Relaxed crystal structures

NbMo2Re (Immm), relaxed in r2SCAN+rVV10:
{"group": "Immm", "cell": {"a": 3.16, "b": 4.463, "c": 8.979}, "sites": [["Nb", "2a", 0, 0, 0], ["Mo", "4j", 0.5, 0, 0.2517], ["Re", "2c", 0.5, 0.5, 0]]}

Zr2TaNb (Immm), relaxed in r2SCAN+rVV10:
{"group": "Immm", "cell": {"a": 3.402, "b": 4.812, "c": 9.738}, "sites": [["Nb", "2a", 0, 0, 0], ["Zr", "4j", 0.5, 0, 0.2441], ["Ta", "2c", 0.5, 0.5, 0]]}

Ta2NbBi (P4/nmm), relaxed in r2SCAN+rVV10:
{"group": "P4/nmm", "origin": 2, "cell": {"a": 3.418, "c": 14.434}, "sites": [["Ta", "2c", 0.25, 0.25, 0.0552], ["Ta", "2c", 0.25, 0.25, 0.8357], ["Nb", "2c", 0.25, 0.25, 0.2673], ["Bi", "2c", 0.25, 0.25, 0.6104]]}

Ta2NbPb (P4/nmm), relaxed in r2SCAN+rVV10:
{"group": "P4/nmm", "origin": 2, "cell": {"a": 3.345, "c": 14.837}, "sites": [["Ta", "2c", 0.25, 0.25, 0.0564], ["Ta", "2c", 0.25, 0.25, 0.8363], ["Nb", "2c", 0.25, 0.25, 0.2653], ["Pb", "2c", 0.25, 0.25, 0.6007]]}

Ta2NbBi (P4/mmm), relaxed in r2SCAN+rVV10:
{"group": "P4/mmm", "cell": {"a": 3.386, "c": 22.543}, "sites": [["Nb", "1a", 0, 0, 0], ["Ta", "2h", 0.5, 0.5, 0.0702], ["Ta", "2g", 0, 0, 0.142], ["Ta", "2h", 0.5, 0.5, 0.212], ["Nb", "2g", 0, 0, 0.2792], ["Bi", "2h", 0.5, 0.5, 0.3565], ["Bi", "1d", 0.5, 0.5, 0.5]]}

Ta2NbBi (I4/mmm), relaxed in r2SCAN+rVV10:
{"group": "I4/mmm", "cell": {"a": 3.397, "c": 30.133}, "sites": [["Bi", "4e", 0, 0, 0.0605], ["Nb", "4e", 0, 0, 0.3786], ["Ta", "4e", 0, 0, 0.1707], ["Ta", "4e", 0, 0, 0.277]]}

Ta2NbBi (I4/mmm), relaxed in r2SCAN+rVV10:
{"group": "I4/mmm", "cell": {"a": 3.341, "c": 63.165}, "sites": [["Bi", "4e", 0, 0, 0.0244], ["Bi", "4e", 0, 0, 0.0807], ["Nb", "4e", 0, 0, 0.3891], ["Nb", "4e", 0, 0, 0.1344], ["Ta", "4e", 0, 0, 0.3404], ["Ta", "4e", 0, 0, 0.186], ["Ta", "4e", 0, 0, 0.2887], ["Ta", "4e", 0, 0, 0.237]]}

Ti2TaNb (Immm), relaxed in r2SCAN+rVV10:
{"group": "Immm", "cell": {"a": 3.359, "b": 4.422, "c": 9.453}, "sites": [["Nb", "2a", 0, 0, 0], ["Ti", "4j", 0.5, 0, 0.2469], ["Ta", "2c", 0.5, 0.5, 0]]}

Ta2NbBi (P4/mmm), relaxed in r2SCAN+rVV10:
{"group": "P4/mmm", "cell": {"a": 3.327, "c": 39.352}, "sites": [["Nb", "1a", 0, 0, 0], ["Ta", "2h", 0.5, 0.5, 0.0411], ["Ta", "2g", 0, 0, 0.0835], ["Nb", "2h", 0.5, 0.5, 0.1245], ["Ta", "2g", 0, 0, 0.1654], ["Ta", "2h", 0.5, 0.5, 0.208], ["Ta", "2g", 0, 0, 0.2485], ["Nb", "2h", 0.5, 0.5, 0.2873], ["Bi", "2g", 0, 0, 0.335], ["Bi", "2g", 0, 0, 0.4194], ["Bi", "1b", 0, 0, 0.5]]}

Ta2NbBi (Pmm2), no spin, relaxed in r2SCAN+rVV10:
{"group": "Pmm2", "cell": {"a": 3.333, "b": 39.267, "c": 3.33}, "sites": [["Nb", "1a", 0, 0, 0], ["Ta", "2h", 0.5, 0.0413, 0.5], ["Ta", "2g", 0, 0.0832, 0.0001], ["Ta", "2h", 0.5, 0.1246, 0.5001], ["Ta", "2g", 0, 0.1656, -0.0001], ["Ta", "2h", 0.5, 0.2082, 0.4997], ["Nb", "2g", 0, 0.2487, -0.0004], ["Nb", "2h", 0.5, 0.2869, 0.4998], ["Bi", "2g", 0, 0.3347, 0.0002], ["Bi", "2g", 0, 0.4194, -0.0131], ["Bi", "1b", 0, 0.5, 0.1143]]}
